Relaxed structures from a DFT study of a free-standing (110) film of 8 cation layers cut from polar orthorhombic (Pca21) ZrO2; polar axis c, with 1 × (O added as a peroxide) on each face per 37 Å² cell

They can include metastable forms, forms that only their symmetry keeps from distorting, and reference structures, such as a clean host or a free molecule. Many lattices were held, and may come from another functional. Learned potentials proposed many of the starting structures, and made any amorphous part.

A film (34 O and 16 Zr atoms), relaxed in r2SCAN+rVV10:
50
Lattice="5.0847 0 0 0 7.3097 0 0 0 29.5" pbc="T T F"
O 1.903 2.361 7.024
O 2.039 0.963 7.24
O 4.979 5.31 8.155
Zr 1.138 3.592 8.421
O 2.34 5.39 8.437
Zr 1.091 7.052 8.525
O 0.086 1.693 8.727
O 2.711 3.191 9.676
Zr 3.721 5.262 9.88
O 2.464 0.064 10.155
Zr 3.882 1.627 10.237
O 5.006 6.899 10.308
O 0.154 3.841 10.351
O 0.069 1.697 11.831
O 2.892 4.899 11.769
Zr 1.313 0.004 12.039
O 2.58 1.944 12.08
Zr 1.281 3.609 12.114
O 0.462 5.546 12.605
O 3.04 7.073 13.226
Zr 3.839 1.736 13.716
O 0.031 3.396 13.834
Zr 3.822 5.279 13.779
O 0.5 0.541 13.991
O 2.562 3.631 14.037
O 3.042 1.27 15.504
O 0.02 5.49 15.458
Zr 1.28 3.841 15.717
O 2.573 5.725 15.659
Zr 1.296 0.075 15.778
O 0.496 2.049 16.268
O 3.008 3.575 16.886
Zr 3.824 5.512 17.378
O 0.038 7.177 17.417
Zr 3.854 1.806 17.458
O 2.611 0.114 17.664
O 0.354 4.225 17.726
O 2.707 5.276 19.144
O 2.463 2.225 19.187
Zr 1.34 0.189 19.258
O 5.005 1.749 19.341
Zr 1.181 3.865 19.615
O 0.179 5.931 19.827
O 2.636 0.119 20.761
Zr 3.633 2.072 20.972
O 4.885 3.73 21.06
Zr 3.684 5.529 21.076
O 2.439 3.815 21.342
O 4.575 0.851 22.262
O 4.439 6.763 22.476

A film (34 O and 16 Zr atoms), relaxed in r2SCAN+rVV10:
50
Lattice="5.0847 0 0 0 7.3097 0 0 0 28.6" pbc="T T F"
O 1.927 2.369 7.001
O 2.07 0.973 7.223
O 5.009 5.321 8.135
Zr 1.17 3.602 8.4
O 2.37 5.401 8.417
Zr 1.12 7.062 8.508
O 0.121 1.702 8.715
O 2.755 3.2 9.64
Zr 3.752 5.268 9.858
O 2.492 0.069 10.136
Zr 3.906 1.631 10.217
O 0.196 3.858 10.331
O 5.035 6.908 10.293
O 0.088 1.712 11.819
O 2.927 4.896 11.75
Zr 1.335 0.016 12.024
O 2.603 1.957 12.053
Zr 1.304 3.62 12.101
O 0.497 5.556 12.597
O 3.086 7.086 13.173
Zr 3.863 1.744 13.689
O 0.047 3.416 13.818
Zr 3.832 5.287 13.751
O 0.533 0.552 13.974
O 2.585 3.628 14.015
O 0.031 5.525 15.444
O 3.035 1.238 15.473
O 2.59 5.748 15.621
Zr 1.285 3.854 15.698
Zr 1.277 0.071 15.79
O 0.495 2.054 16.221
O 3.069 3.588 16.805
Zr 3.857 5.5 17.337
Zr 3.797 1.783 17.366
O 5.055 7.243 17.427
O 2.537 0.082 17.707
O 0.473 4.269 17.665
O 2.534 2.233 19.133
O 5.072 1.999 19.172
O 2.87 5.159 19.151
Zr 1.196 0.323 19.309
Zr 1.187 3.91 19.641
O 0.279 5.829 19.589
O 2.499 0.124 20.8
Zr 3.749 1.956 20.805
Zr 3.827 5.808 20.881
O 4.631 3.827 21.002
O 4.903 0.362 21.248
O 2.116 3.149 21.585
O 2.116 4.609 21.599

A film (34 O and 16 Zr atoms), relaxed in r2SCAN+rVV10:
50
Lattice="5.0847 0 0 0 7.3097 0 0 0 27.7" pbc="T T F"
O 4.688 4.507 6.977
O 4.685 5.967 6.991
O 2.394 1.431 7.341
O 2.118 5.287 7.566
Zr 1.314 3.31 7.699
O 5.074 1.683 7.78
Zr 1.232 7.154 7.776
Zr 3.754 5.202 8.934
O 2.871 3.287 8.965
Zr 3.753 1.469 9.257
O 0.372 3.969 9.426
O 0.011 6.887 9.448
O 2.549 7.1 9.408
O 0.001 1.734 10.879
O 3.038 4.827 10.913
O 2.522 1.874 11.132
Zr 1.266 0.025 11.216
Zr 1.32 3.613 11.254
O 0.548 5.528 11.783
O 3.078 7.066 12.313
Zr 3.829 1.731 12.772
Zr 3.825 5.258 12.87
O 0.047 3.379 12.967
O 0.518 0.573 13.108
O 2.581 3.572 13.129
O 3.06 1.209 14.591
O 0.039 5.519 14.569
O 2.59 5.712 14.731
Zr 1.283 3.832 14.829
Zr 1.288 0.051 14.926
O 0.535 2.026 15.384
O 3.092 3.564 15.913
Zr 3.863 5.478 16.444
Zr 3.808 1.756 16.483
O 5.065 7.218 16.565
O 2.544 0.048 16.82
O 0.496 4.265 16.786
O 2.553 2.205 18.25
O 0.005 1.992 18.29
O 2.914 5.122 18.273
Zr 1.212 0.313 18.44
O 0.328 5.807 18.732
Zr 1.213 3.892 18.764
O 2.533 0.101 19.916
Zr 3.774 1.94 19.923
Zr 3.857 5.784 20
O 4.661 3.806 20.132
O 4.937 0.352 20.361
O 2.145 3.129 20.706
O 2.147 4.588 20.723
